Relaxed structures from a DFT study of these cases:
- dichlorobis(cyclopentadienyl)hafnium adsorbed on a full inhibitor layer of acetylacetone (enol) (bound by Hacac → C5H7O2* + ½ H2; 2.7 per nm²) on bare Cu(111)
- the reaction [C5H7O2]* + HfCp2Cl2 → Cl* + [C5H7O2]Hf(C5H5)2Cl* (HfCp2Cl2 = dichlorobis(cyclopentadienyl)hafnium) at a full inhibitor layer of acetylacetone (enol) (bound by Hacac → C5H7O2* + ½ H2; 2.7 per nm²) on bare Cu(111)
- dichlorobis(cyclopentadienyl)hafnium adsorbed on a full inhibitor layer of acetylacetone (enol) (bound by Hacac → C5H7O2* + ½ H2; 2.7 per nm²), less one molecule per cell, on bare Cu(111)
- the reaction HfCp2Cl2 → Hf(C5H5)2Cl* + Cl* (HfCp2Cl2 = dichlorobis(cyclopentadienyl)hafnium) at a full inhibitor layer of acetylacetone (enol) (bound by Hacac → C5H7O2* + ½ H2; 2.7 per nm²), less one molecule per cell, on bare Cu(111)

They can include metastable forms and reference structures, such as a clean host or a free molecule. Learned potentials proposed many of the starting structures, and made any amorphous part.

A slab (C30Cl2Cu108H38HfO8), relaxed in r2SCAN+rVV10 with the first 54 atoms held:
187
Lattice="13.0813 0 0 -6.5407 11.3288 0 0 0 30" pbc="T T F"
Cu 2.907 0 6
Cu 7.267 0 6
Cu 11.628 0 6
Cu 0.727 1.259 6
Cu 5.087 1.259 6
Cu 9.448 1.259 6
Cu -1.454 2.518 6
Cu 2.907 2.518 6
Cu 7.267 2.518 6
Cu 0.727 3.776 6
Cu 5.087 3.776 6
Cu 9.448 3.776 6
Cu -1.454 5.035 6
Cu 2.907 5.035 6
Cu 7.267 5.035 6
Cu -3.634 6.294 6
Cu 0.727 6.294 6
Cu 5.087 6.294 6
Cu -1.454 7.553 6
Cu 2.907 7.553 6
Cu 7.267 7.553 6
Cu -3.634 8.811 6
Cu 0.727 8.811 6
Cu 5.087 8.811 6
Cu -5.814 10.07 6
Cu -1.453 10.07 6
Cu 2.907 10.07 6
Cu 1.454 0 8.056
Cu 5.814 0 8.056
Cu 10.174 0 8.056
Cu -0.727 1.259 8.056
Cu 3.634 1.259 8.056
Cu 7.994 1.259 8.056
Cu 1.454 2.518 8.056
Cu 5.814 2.518 8.056
Cu 10.174 2.518 8.056
Cu -0.727 3.776 8.056
Cu 3.634 3.776 8.056
Cu 7.994 3.776 8.056
Cu -2.907 5.035 8.056
Cu 1.454 5.035 8.056
Cu 5.814 5.035 8.056
Cu -0.727 6.294 8.056
Cu 3.634 6.294 8.056
Cu 7.994 6.294 8.056
Cu -2.907 7.553 8.056
Cu 1.454 7.553 8.056
Cu 5.814 7.553 8.056
Cu -5.087 8.811 8.056
Cu -0.727 8.811 8.056
Cu 3.634 8.811 8.056
Cu -2.907 10.07 8.056
Cu 1.454 10.07 8.056
Cu 5.814 10.07 8.056
Cu 2.196 1.235 10.1
Cu 6.528 1.24 10.097
Cu 10.904 1.243 10.109
Cu -0.024 2.507 10.076
Cu 4.36 2.505 10.078
Cu 8.724 2.512 10.091
Cu 2.188 3.763 10.112
Cu 6.538 3.777 10.09
Cu 10.895 3.754 10.117
Cu -0.015 5.045 10.126
Cu 4.323 5.027 10.109
Cu 8.717 5.025 10.115
Cu -2.192 6.278 10.136
Cu 2.15 6.27 10.137
Cu 6.538 6.271 10.099
Cu 0 7.536 10.146
Cu 4.352 7.534 10.066
Cu 8.712 7.532 10.12
Cu -2.178 8.789 10.128
Cu 2.166 8.797 10.082
Cu 6.541 8.774 10.092
Cu -4.358 10.069 10.114
Cu -0.005 10.06 10.08
Cu 4.359 10.055 10.073
Cu -2.197 11.314 10.13
Cu 2.168 11.316 10.086
Cu 6.529 11.305 10.068
Cu 0.704 1.218 12.032
Cu 7.314 0.046 12.13
Cu 9.444 1.24 12.114
Cu 5.135 1.299 12.112
Cu 2.888 2.542 12.116
Cu 7.267 2.526 12.117
Cu 0.716 3.713 12.061
Cu 9.406 3.714 12.136
Cu 5.086 3.798 12.102
Cu -1.413 4.949 12.139
Cu 5.049 6.292 12.106
Cu 2.931 7.576 12.089
Cu -3.65 8.789 12.136
Cu 0.794 8.83 12.118
Cu 5.068 8.781 12.116
Cu 7.208 10.039 12.091
Cu -1.445 10.052 12.112
Cu 2.944 10.066 12.088
Cu 5.08 11.27 12.135
Cu 11.619 2.452 12.193
Cu 2.921 5.03 12.242
Cu 7.215 4.987 12.155
Cu -3.635 6.304 12.152
Cu -1.475 7.56 12.18
Cu 7.201 7.572 12.158
Cu -3.691 11.25 12.223
Cu 0.736 6.286 12.251
O 3.69 1.232 13.653
O 7.982 6.246 13.748
O -2.679 4.944 13.76
O -0.551 6.962 13.929
O 1.834 5.493 14.035
Cl 0 10.26 13.999
O -3.968 10.063 14.172
O 11.294 2.159 14.421
H 1.215 1.187 14.477
H 0.646 2.868 14.663
H 7.594 1.365 14.805
C 12.186 1.364 14.773
H 6.23 10.605 14.827
C 3.753 1.316 14.942
C 0.512 1.841 15.002
H 5.078 2.98 15.003
C -2.7 5.162 15.016
H 4.128 6.083 15.013
C 8.108 6.169 15.023
H 4.798 8.727 15.033
C 5.399 11.287 14.981
H 3.372 3.362 15.121
C 2.02 6.202 15.086
C -0.182 7.367 15.081
H 3.05 9.021 15.138
H -0.629 4.709 15.249
H -1.875 8.643 15.237
H 6.435 7.425 15.405
C -3.763 10.399 15.37
C 4.228 10.75 15.447
C 4.138 2.657 15.462
C 1.072 7.07 15.634
C 4.025 9.283 15.562
H 6.184 5.717 15.749
C 9.272 5.736 15.657
C 3.388 0.277 15.783
C 7.363 1.626 15.829
C -1.54 4.709 15.845
C 3.343 6.049 15.775
C 6.905 6.537 15.83
O 9.767 0.148 15.884
C -1.169 8.146 15.898
H 0.765 1.762 16.066
H 8.537 3.494 16.112
H -1.733 3.677 16.145
H -4.122 8.44 16.135
H 3.401 5.072 16.259
C -4.285 9.474 16.439
H 4.225 2.687 16.548
C 7.886 2.739 16.529
H 3.511 6.815 16.528
H -1.729 7.456 16.536
H -0.669 8.868 16.544
H -5.367 9.625 16.531
H -0.465 11.281 16.491
H 1.319 7.552 16.571
H 3.996 8.994 16.618
C 6.574 0.879 16.721
H -1.409 5.318 16.739
H 9.304 5.808 16.738
H 3.477 0.452 16.848
H 7.136 6.695 16.884
H 11.868 1.761 17.212
H -3.827 9.655 17.412
Hf 8.908 0.747 17.573
C 7.371 2.703 17.851
C 6.578 1.542 17.978
C 11.245 1.527 18.06
Cl 1.552 9.905 18.286
H 5.111 10.691 18.377
H 10.222 3.456 18.463
H 7.574 3.422 18.631
C 11.129 0.259 18.675
C 10.363 2.415 18.708
H 6.078 1.204 18.873
C 10.192 0.372 19.726
C 9.703 1.694 19.742
H 8.97 2.092 20.427
H 3.322 10.898 20.366

A slab (C30Cl2Cu108H38HfO8), relaxed in r2SCAN+rVV10 with the first 54 atoms held:
187
Lattice="13.0813 0 0 -6.5407 11.3288 0 0 0 30" pbc="T T F"
Cu 2.907 0 6
Cu 7.267 0 6
Cu 11.628 0 6
Cu 0.727 1.259 6
Cu 5.087 1.259 6
Cu 9.448 1.259 6
Cu -1.454 2.518 6
Cu 2.907 2.518 6
Cu 7.267 2.518 6
Cu 0.727 3.776 6
Cu 5.087 3.776 6
Cu 9.448 3.776 6
Cu -1.454 5.035 6
Cu 2.907 5.035 6
Cu 7.267 5.035 6
Cu -3.634 6.294 6
Cu 0.727 6.294 6
Cu 5.087 6.294 6
Cu -1.454 7.553 6
Cu 2.907 7.553 6
Cu 7.267 7.553 6
Cu -3.634 8.811 6
Cu 0.727 8.811 6
Cu 5.087 8.811 6
Cu -5.814 10.07 6
Cu -1.453 10.07 6
Cu 2.907 10.07 6
Cu 1.454 0 8.056
Cu 5.814 0 8.056
Cu 10.174 0 8.056
Cu -0.727 1.259 8.056
Cu 3.634 1.259 8.056
Cu 7.994 1.259 8.056
Cu 1.454 2.518 8.056
Cu 5.814 2.518 8.056
Cu 10.174 2.518 8.056
Cu -0.727 3.776 8.056
Cu 3.634 3.776 8.056
Cu 7.994 3.776 8.056
Cu -2.907 5.035 8.056
Cu 1.454 5.035 8.056
Cu 5.814 5.035 8.056
Cu -0.727 6.294 8.056
Cu 3.634 6.294 8.056
Cu 7.994 6.294 8.056
Cu -2.907 7.553 8.056
Cu 1.454 7.553 8.056
Cu 5.814 7.553 8.056
Cu -5.087 8.811 8.056
Cu -0.727 8.811 8.056
Cu 3.634 8.811 8.056
Cu -2.907 10.07 8.056
Cu 1.454 10.07 8.056
Cu 5.814 10.07 8.056
Cu 2.175 1.243 10.089
Cu 6.525 1.236 10.113
Cu 10.883 1.243 10.104
Cu -0.007 2.505 10.069
Cu 4.363 2.5 10.093
Cu 8.714 2.487 10.087
Cu -2.174 3.778 10.087
Cu 2.176 3.781 10.09
Cu 6.545 3.788 10.096
Cu -0.008 5.043 10.136
Cu 4.334 5.025 10.105
Cu 8.719 5.041 10.121
Cu -2.199 6.285 10.141
Cu 2.164 6.278 10.113
Cu 6.548 6.279 10.09
Cu -0.001 7.523 10.11
Cu 4.368 7.542 10.06
Cu -2.191 8.804 10.123
Cu 2.172 8.813 10.096
Cu 6.545 8.803 10.07
Cu -4.35 10.05 10.117
Cu -0.006 10.06 10.115
Cu 4.346 10.066 10.099
Cu -2.192 11.326 10.098
Cu 2.178 11.321 10.098
Cu 6.532 11.321 10.072
Cu -4.342 7.538 10.16
Cu 2.841 0.02 12.131
Cu 7.269 0.01 12.141
Cu 0.71 1.244 12.121
Cu 2.882 2.52 12.086
Cu 7.249 2.525 12.099
Cu 11.634 2.477 12.121
Cu 0.703 3.703 12.092
Cu 9.444 3.7 12.066
Cu 5.072 3.769 12.123
Cu 5.076 6.288 12.093
Cu -1.467 7.575 12.115
Cu 2.966 7.562 12.057
Cu 7.216 7.586 12.093
Cu 0.755 8.815 12.11
Cu 5.097 8.801 12.104
Cu -1.444 10.067 12.114
Cu 7.23 10.076 12.106
Cu 5.113 11.315 12.121
Cu 5.087 1.305 12.17
Cu 9.472 1.262 12.184
Cu -1.44 4.961 12.158
Cu 2.944 5.004 12.194
Cu 7.216 5 12.17
Cu 0.75 6.266 12.208
Cu 9.426 6.261 12.245
Cu -3.675 8.829 12.222
Cu 2.951 10.038 12.164
O 4.37 0.042 13.692
O -2.288 5.814 13.837
O 0.083 7.68 13.755
O 1.832 5.506 13.896
O 7.982 5.84 13.886
Cl 2.157 11.243 14.059
O -3.462 8.848 14.2
H 5.828 8.273 14.695
H -0.118 2.284 14.839
H 4.054 8.263 14.845
C 4.033 0.255 14.928
H 4.065 2.371 14.866
C 0.519 7.911 14.946
H 6.695 10.486 14.901
H 6.351 4.15 15.01
H -0.388 4.706 15.04
C 8.158 5.248 15.009
C -2.435 5.293 14.997
C 2.148 6.036 15.02
H -0.277 9.873 15.049
H 1.243 1.249 15.247
H 4.115 5.276 15.154
C -3.659 9.389 15.319
H 5.57 1.641 15.397
C 4.995 8.428 15.382
C 4.48 1.566 15.487
C 9.408 5.031 15.589
C 1.544 7.179 15.552
C 5.945 10.736 15.641
C 0.35 1.723 15.658
C 6.927 4.764 15.711
C -1.186 4.943 15.745
C -0.16 9.002 15.7
C -3.234 10.688 15.695
C 3.221 5.329 15.785
H 7.872 8.051 15.907
H 9.431 1.981 15.991
H 2.907 4.297 15.967
H 6.3 5.622 15.971
H -1.171 8.666 15.953
C 4.983 9.794 15.979
C 12.458 0.708 16.167
H 5.029 7.692 16.191
H -0.858 5.811 16.326
H 0.614 2.431 16.445
H -1.346 4.111 16.432
C -4.347 8.544 16.359
H 4.189 1.707 16.527
H 1.869 7.516 16.529
H 7.51 0.234 16.6
H 7.152 4.188 16.608
H 9.418 4.554 16.558
H 0.371 9.263 16.614
H 3.457 5.813 16.731
H -3.664 7.749 16.674
H -3.453 10.993 16.711
O 4.037 10.012 16.815
O 11.629 1.092 17.049
C 9.009 1.824 16.972
H -4.656 9.115 17.233
C 7.994 0.905 17.292
C 9.438 2.438 18.178
Hf 10.137 0.045 18.345
H 10.233 3.162 18.276
H 6.598 10.454 18.529
C 7.762 0.976 18.691
Cl 2.033 9.398 18.776
H 7.067 0.367 19.244
C 8.636 1.932 19.231
C 5.862 10.741 19.267
H -0.413 1.622 19.397
C 12.147 0.733 19.713
H 4.823 8.826 19.71
C 4.935 9.884 19.886
H 8.691 2.219 20.269
C 11.072 0.68 20.626
C 4.099 10.67 20.72
H 10.66 1.521 21.16
H 3.268 10.303 21.3

A slab (C20Cu108H28O8), relaxed in r2SCAN+rVV10 with the first 54 atoms held:
164
Lattice="13.0813 0 0 -6.5407 11.3288 0 0 0 25" pbc="T T F"
Cu 2.907 0 6
Cu 7.267 0 6
Cu 11.628 0 6
Cu 0.727 1.259 6
Cu 5.087 1.259 6
Cu 9.448 1.259 6
Cu -1.454 2.518 6
Cu 2.907 2.518 6
Cu 7.267 2.518 6
Cu 0.727 3.776 6
Cu 5.087 3.776 6
Cu 9.448 3.776 6
Cu -1.454 5.035 6
Cu 2.907 5.035 6
Cu 7.267 5.035 6
Cu -3.634 6.294 6
Cu 0.727 6.294 6
Cu 5.087 6.294 6
Cu -1.454 7.553 6
Cu 2.907 7.553 6
Cu 7.267 7.553 6
Cu -3.634 8.811 6
Cu 0.727 8.811 6
Cu 5.087 8.811 6
Cu -5.814 10.07 6
Cu -1.453 10.07 6
Cu 2.907 10.07 6
Cu 1.454 0 8.056
Cu 5.814 0 8.056
Cu 10.174 0 8.056
Cu -0.727 1.259 8.056
Cu 3.634 1.259 8.056
Cu 7.994 1.259 8.056
Cu 1.454 2.518 8.056
Cu 5.814 2.518 8.056
Cu 10.174 2.518 8.056
Cu -0.727 3.776 8.056
Cu 3.634 3.776 8.056
Cu 7.994 3.776 8.056
Cu -2.907 5.035 8.056
Cu 1.454 5.035 8.056
Cu 5.814 5.035 8.056
Cu -0.727 6.294 8.056
Cu 3.634 6.294 8.056
Cu 7.994 6.294 8.056
Cu -2.907 7.553 8.056
Cu 1.454 7.553 8.056
Cu 5.814 7.553 8.056
Cu -5.087 8.811 8.056
Cu -0.727 8.811 8.056
Cu 3.634 8.811 8.056
Cu -2.907 10.07 8.056
Cu 1.454 10.07 8.056
Cu 5.814 10.07 8.056
Cu 8.726 0 10.092
Cu 2.174 1.243 10.069
Cu 6.516 1.241 10.095
Cu -0.031 2.501 10.085
Cu 4.366 2.493 10.096
Cu 8.718 2.476 10.097
Cu 2.18 3.775 10.079
Cu 6.542 3.781 10.091
Cu 10.902 3.767 10.1
Cu -0.01 5.041 10.122
Cu 4.338 5.021 10.104
Cu 8.715 5.039 10.103
Cu -2.201 6.29 10.129
Cu 2.167 6.274 10.122
Cu 6.539 6.28 10.092
Cu 0.002 7.521 10.109
Cu 4.361 7.542 10.066
Cu -2.198 8.804 10.127
Cu 2.169 8.795 10.073
Cu 6.542 8.789 10.09
Cu -4.359 10.048 10.105
Cu -0.018 10.044 10.095
Cu 4.371 10.073 10.106
Cu -2.189 11.322 10.098
Cu 6.515 11.315 10.093
Cu 10.89 1.236 10.185
Cu 8.724 7.536 10.161
Cu 9.4 3.715 12.047
Cu 2.862 0.009 12.101
Cu 0.738 1.231 12.073
Cu 2.891 2.509 12.078
Cu 7.227 2.501 12.104
Cu 0.731 3.72 12.058
Cu 5.061 3.761 12.127
Cu -1.422 5.007 12.132
Cu 7.201 4.974 12.138
Cu 5.054 6.283 12.105
Cu -1.455 7.593 12.11
Cu 2.951 7.569 12.078
Cu 7.201 7.572 12.141
Cu 0.765 8.836 12.112
Cu 5.083 8.784 12.126
Cu 2.916 10.037 12.074
Cu -1.442 10.074 12.125
Cu 7.247 10.051 12.105
Cu 0.726 11.315 12.079
Cu 9.402 1.239 12.243
Cu 5.087 1.29 12.186
Cu 11.614 2.527 12.169
Cu 2.934 5.002 12.2
Cu 0.764 6.277 12.203
Cu 9.451 6.267 12.209
Cu -3.67 8.822 12.215
Cu 5.126 11.27 12.259
O 4.483 0.026 13.777
O -2.362 5.644 13.837
O 7.963 6.021 13.754
O -0.038 7.572 13.77
O 1.717 5.409 13.954
O 9.379 0.791 14.225
O -1.525 2.66 14.183
O -3.4 8.86 14.197
C 11.686 0.33 14.637
C -0.888 1.662 14.626
C 10.293 0.031 14.66
H 2.592 9.566 14.683
H 3.925 2.386 14.844
H 0.926 2.786 14.807
C 3.987 0.274 14.94
C 0.412 7.854 14.939
C 8.029 5.588 14.966
H 0.068 9.941 15.01
H 6.207 4.546 15.14
C -2.577 5.35 15.054
C 2.036 5.968 15.057
H 7.24 8.671 15.122
H 5.799 10.91 15.069
H 1.113 1.049 15.184
H 3.946 5.07 15.159
C -3.898 9.502 15.164
C 0.454 1.913 15.264
H -0.519 4.876 15.313
C 3.321 10.076 15.317
C 4.334 1.614 15.51
H 5.42 1.742 15.497
H 6.083 6.261 15.497
H 4.153 9.4 15.516
C 9.218 5.303 15.624
C 6.712 5.38 15.643
C 1.426 7.123 15.565
H -1.275 8.971 15.572
C -0.186 9.052 15.601
C -3.425 10.754 15.618
C 3.12 5.291 15.839
C -1.392 5.078 15.928
C -5.067 8.873 15.872
H 2.746 4.331 16.208
H 0.297 2.125 16.329
H 8.316 7.907 16.283
H 2.819 10.324 16.258
H 3.949 1.759 16.519
H -1.197 5.962 16.545
H 1.762 7.475 16.532
H -3.836 11.127 16.547
H -1.585 4.239 16.596
H 0.161 9.186 16.624
H 9.15 4.986 16.657
H 6.81 5.155 16.704
H 3.474 5.884 16.681
H -5.476 9.5 16.664

A slab (C25Cl2Cu108H31HfO6), relaxed in r2SCAN+rVV10 with the first 54 atoms held:
173
Lattice="13.0813 0 0 -6.5407 11.3288 0 0 0 25" pbc="T T F"
Cu 2.907 0 6
Cu 7.267 0 6
Cu 11.628 0 6
Cu 0.727 1.259 6
Cu 5.087 1.259 6
Cu 9.448 1.259 6
Cu -1.454 2.518 6
Cu 2.907 2.518 6
Cu 7.267 2.518 6
Cu 0.727 3.776 6
Cu 5.087 3.776 6
Cu 9.448 3.776 6
Cu -1.454 5.035 6
Cu 2.907 5.035 6
Cu 7.267 5.035 6
Cu -3.634 6.294 6
Cu 0.727 6.294 6
Cu 5.087 6.294 6
Cu -1.454 7.553 6
Cu 2.907 7.553 6
Cu 7.267 7.553 6
Cu -3.634 8.811 6
Cu 0.727 8.811 6
Cu 5.087 8.811 6
Cu -5.814 10.07 6
Cu -1.453 10.07 6
Cu 2.907 10.07 6
Cu 1.454 0 8.056
Cu 5.814 0 8.056
Cu 10.174 0 8.056
Cu -0.727 1.259 8.056
Cu 3.634 1.259 8.056
Cu 7.994 1.259 8.056
Cu 1.454 2.518 8.056
Cu 5.814 2.518 8.056
Cu 10.174 2.518 8.056
Cu -0.727 3.776 8.056
Cu 3.634 3.776 8.056
Cu 7.994 3.776 8.056
Cu -2.907 5.035 8.056
Cu 1.454 5.035 8.056
Cu 5.814 5.035 8.056
Cu -0.727 6.294 8.056
Cu 3.634 6.294 8.056
Cu 7.994 6.294 8.056
Cu -2.907 7.553 8.056
Cu 1.454 7.553 8.056
Cu 5.814 7.553 8.056
Cu -5.087 8.811 8.056
Cu -0.727 8.811 8.056
Cu 3.634 8.811 8.056
Cu -2.907 10.07 8.056
Cu 1.454 10.07 8.056
Cu 5.814 10.07 8.056
Cu 13.065 0.005 10.086
Cu 2.156 1.246 10.086
Cu 10.882 1.244 10.119
Cu 6.541 1.263 10.111
Cu -0.006 2.51 10.11
Cu 4.358 2.501 10.07
Cu 2.17 3.773 10.095
Cu 6.545 3.759 10.114
Cu 10.889 3.752 10.103
Cu 0.016 5.034 10.097
Cu 4.354 5.017 10.07
Cu 8.704 5.017 10.091
Cu -2.198 6.274 10.078
Cu 2.176 6.294 10.135
Cu 6.548 6.287 10.116
Cu 0.004 7.523 10.081
Cu 4.324 7.541 10.099
Cu 8.717 7.54 10.148
Cu -2.201 8.81 10.122
Cu 2.182 8.792 10.095
Cu 6.532 8.782 10.088
Cu -4.358 10.037 10.096
Cu -0.024 10.044 10.101
Cu 4.355 10.063 10.104
Cu -2.177 11.304 10.09
Cu 2.181 11.323 10.111
Cu 8.701 2.489 10.157
Cu -1.425 7.496 12.049
Cu 2.886 0.009 12.077
Cu 5.05 1.234 12.097
Cu 2.916 2.499 12.102
Cu -1.469 2.551 12.115
Cu 9.47 3.73 12.121
Cu 0.767 3.773 12.13
Cu 5.037 3.761 12.096
Cu -1.427 5.021 12.083
Cu 2.923 5.031 12.128
Cu 7.2 5.027 12.132
Cu -3.576 6.248 12.12
Cu 5.066 6.264 12.083
Cu 0.705 8.78 12.096
Cu 5.075 8.781 12.099
Cu 2.878 10.034 12.109
Cu 7.251 10.061 12.054
Cu 0.702 11.287 12.096
Cu 5.069 11.25 12.13
Cu 0.783 1.249 12.157
Cu 9.43 1.209 12.225
Cu 7.22 2.482 12.222
Cu 0.763 6.306 12.235
Cu 7.202 7.54 12.192
Cu -3.634 8.788 12.21
Cu -1.441 10.076 12.201
Cu 2.88 7.505 12.275
O -0.718 1.272 13.628
O 8.62 4.921 13.66
O 8.309 7.985 13.905
O -2.422 9.451 13.937
O 6.551 2.885 14.138
O 9.514 1.204 14.217
Cl 0.299 4.818 14.384
Cl 3.385 8.589 14.442
H 3.231 3.954 14.451
H 4.902 6.019 14.611
H -1.125 7.378 14.638
H 0.529 9.457 14.588
H 4.714 0.425 14.872
C -0.643 1.239 14.925
C 8.675 4.861 14.952
C 8.121 8.539 15.043
C -2.896 9.931 15.019
H 1.288 0.398 15.121
H 1.264 2.15 15.053
H 6.006 8.463 15.13
H -3.189 6.588 15.215
C 6.72 3.319 15.307
C 3.316 4.631 15.293
H -2.33 5.054 15.253
Hf 1.876 6.688 15.299
C 9.973 1.077 15.375
C 4.205 5.716 15.382
C -0.439 7.647 15.427
C 0.437 8.744 15.399
C 0.745 1.282 15.472
C 9.835 5.56 15.579
C -4.075 9.459 15.615
C 7.742 4.202 15.734
C -2.137 11.053 15.655
C 11.339 1.13 15.755
C 6.859 8.172 15.754
H 4.837 2.526 15.923
H 6.816 7.084 15.863
H 8.066 0.426 16.079
H -1.224 10.661 16.115
H 3.821 0.246 16.415
C 5.788 2.797 16.373
C 8.962 0.899 16.483
C 2.546 4.592 16.486
H 0.768 1.315 16.562
C 3.983 6.37 16.621
C -0.215 6.931 16.631
C 1.207 8.723 16.592
H -4.356 9.889 16.567
H 1.772 3.878 16.718
H 9.786 5.553 16.668
H 6.773 8.646 16.732
H 11.544 1.064 16.817
H 6.218 1.895 16.819
H 7.824 4.35 16.804
H 8.68 1.888 16.857
H -0.723 6.028 16.935
H 1.982 9.425 16.857
H 4.493 7.254 16.971
H 5.626 3.529 17.166
H 9.359 0.322 17.318
C 2.981 5.649 17.313
C 0.779 7.621 17.362
H 2.621 5.86 18.306
H 1.137 7.364 18.344

A slab (C25Cl2Cu108H31HfO6), relaxed in r2SCAN+rVV10 with the first 54 atoms held:
173
Lattice="13.0813 0 0 -6.5407 11.3288 0 0 0 25" pbc="T T F"
Cu 2.907 0 6
Cu 7.267 0 6
Cu 11.628 0 6
Cu 0.727 1.259 6
Cu 5.087 1.259 6
Cu 9.448 1.259 6
Cu -1.454 2.518 6
Cu 2.907 2.518 6
Cu 7.267 2.518 6
Cu 0.727 3.776 6
Cu 5.087 3.776 6
Cu 9.448 3.776 6
Cu -1.454 5.035 6
Cu 2.907 5.035 6
Cu 7.267 5.035 6
Cu -3.634 6.294 6
Cu 0.727 6.294 6
Cu 5.087 6.294 6
Cu -1.454 7.553 6
Cu 2.907 7.553 6
Cu 7.267 7.553 6
Cu -3.634 8.811 6
Cu 0.727 8.811 6
Cu 5.087 8.811 6
Cu -5.814 10.07 6
Cu -1.453 10.07 6
Cu 2.907 10.07 6
Cu 1.454 0 8.056
Cu 5.814 0 8.056
Cu 10.174 0 8.056
Cu -0.727 1.259 8.056
Cu 3.634 1.259 8.056
Cu 7.994 1.259 8.056
Cu 1.454 2.518 8.056
Cu 5.814 2.518 8.056
Cu 10.174 2.518 8.056
Cu -0.727 3.776 8.056
Cu 3.634 3.776 8.056
Cu 7.994 3.776 8.056
Cu -2.907 5.035 8.056
Cu 1.454 5.035 8.056
Cu 5.814 5.035 8.056
Cu -0.727 6.294 8.056
Cu 3.634 6.294 8.056
Cu 7.994 6.294 8.056
Cu -2.907 7.553 8.056
Cu 1.454 7.553 8.056
Cu 5.814 7.553 8.056
Cu -5.087 8.811 8.056
Cu -0.727 8.811 8.056
Cu 3.634 8.811 8.056
Cu -2.907 10.07 8.056
Cu 1.454 10.07 8.056
Cu 5.814 10.07 8.056
Cu 13.062 0.007 10.095
Cu 2.155 1.253 10.092
Cu 6.537 1.252 10.098
Cu 10.886 1.25 10.135
Cu -0.01 2.502 10.102
Cu 4.36 2.509 10.097
Cu 8.712 2.496 10.136
Cu 2.174 3.763 10.079
Cu 6.533 3.768 10.117
Cu 10.894 3.759 10.109
Cu 0.006 5.024 10.07
Cu 4.362 5.007 10.099
Cu 8.7 5.021 10.099
Cu -2.195 6.28 10.082
Cu 2.18 6.28 10.083
Cu 6.547 6.287 10.132
Cu 0.002 7.537 10.071
Cu 4.345 7.541 10.074
Cu -2.198 8.803 10.138
Cu 2.178 8.804 10.083
Cu 6.533 8.786 10.091
Cu -4.361 10.039 10.098
Cu -0.028 10.05 10.109
Cu 4.355 10.071 10.111
Cu -2.183 11.3 10.092
Cu 2.185 11.325 10.119
Cu 8.716 7.541 10.151
Cu 2.877 0.018 12.076
Cu 5.054 1.227 12.099
Cu 2.892 2.509 12.13
Cu 7.233 2.451 12.139
Cu -1.45 2.574 12.143
Cu 9.47 3.73 12.114
Cu 0.757 3.793 12.114
Cu -1.382 5.024 12.108
Cu 2.893 5.021 12.123
Cu 7.219 5.044 12.148
Cu -3.542 6.269 12.118
Cu 0.749 6.276 12.127
Cu 5.033 6.291 12.103
Cu -1.392 7.496 12.085
Cu 2.89 7.522 12.129
Cu 0.732 8.777 12.102
Cu 5.049 8.777 12.116
Cu 2.878 10.012 12.142
Cu 7.244 10.07 12.058
Cu 0.7 11.285 12.116
Cu 9.431 1.212 12.223
Cu 0.763 1.259 12.173
Cu 5.011 3.755 12.184
Cu 7.189 7.553 12.202
Cu -3.636 8.795 12.207
Cu -1.435 10.07 12.22
Cu 5.05 11.238 12.158
O 12.289 1.255 13.638
O 8.819 5.058 13.655
O 6.475 3.683 13.788
O 8.295 8.015 13.891
O -2.42 9.427 13.929
O 9.402 1.293 14.204
H 2.171 5.161 14.696
H 0.276 9.026 14.714
H 4.44 6.553 14.81
H 4.003 0.707 14.892
C -0.752 1.334 14.94
C 8.772 5.041 14.942
H -0.102 6.399 14.907
C 8.072 8.629 14.994
H 5.957 8.742 14.988
C -2.917 9.97 14.972
H 1.076 2.395 15.097
C 6.626 3.799 15.055
H 1.244 0.652 15.161
H -2.951 6.65 15.241
Cl 3.15 9.142 15.245
C 9.851 1.194 15.369
H -2.261 5.046 15.424
H -1.142 11.082 15.372
C 0.621 1.485 15.507
H 4.597 3.327 15.489
C -2.22 11.181 15.506
C 7.716 4.458 15.642
C 2.71 5.412 15.602
C -3.147 5.654 15.646
C 6.754 8.361 15.639
C 0.132 8.482 15.638
C -4.113 9.54 15.564
C 3.926 6.132 15.664
C -0.047 7.087 15.742
H 6.613 7.279 15.706
C 11.218 1.274 15.754
H 5.761 2.073 15.899
C 5.588 3.152 15.914
H 7.884 0.744 16.041
H 4.076 0.059 16.548
C 8.843 1.02 16.478
H -4.415 10.021 16.486
H 0.627 1.523 16.596
H 6.653 8.82 16.622
H 7.747 4.503 16.723
H -3.284 5.71 16.725
H 11.407 1.261 16.821
Hf 2.163 7.545 16.76
H 5.619 3.501 16.945
C 2.353 5.051 16.928
C 0.153 9.024 16.943
H 8.725 1.962 17.022
C 4.296 6.254 17.019
C -0.173 6.769 17.123
H 9.166 0.255 17.186
H 1.491 4.469 17.212
H 0.334 10.055 17.204
H 5.143 6.799 17.406
H -0.356 5.79 17.536
C 3.325 5.58 17.802
C -0.054 7.965 17.859
Cl 2.903 8.621 18.786
H 3.318 5.515 18.88
H -0.068 8.054 18.934
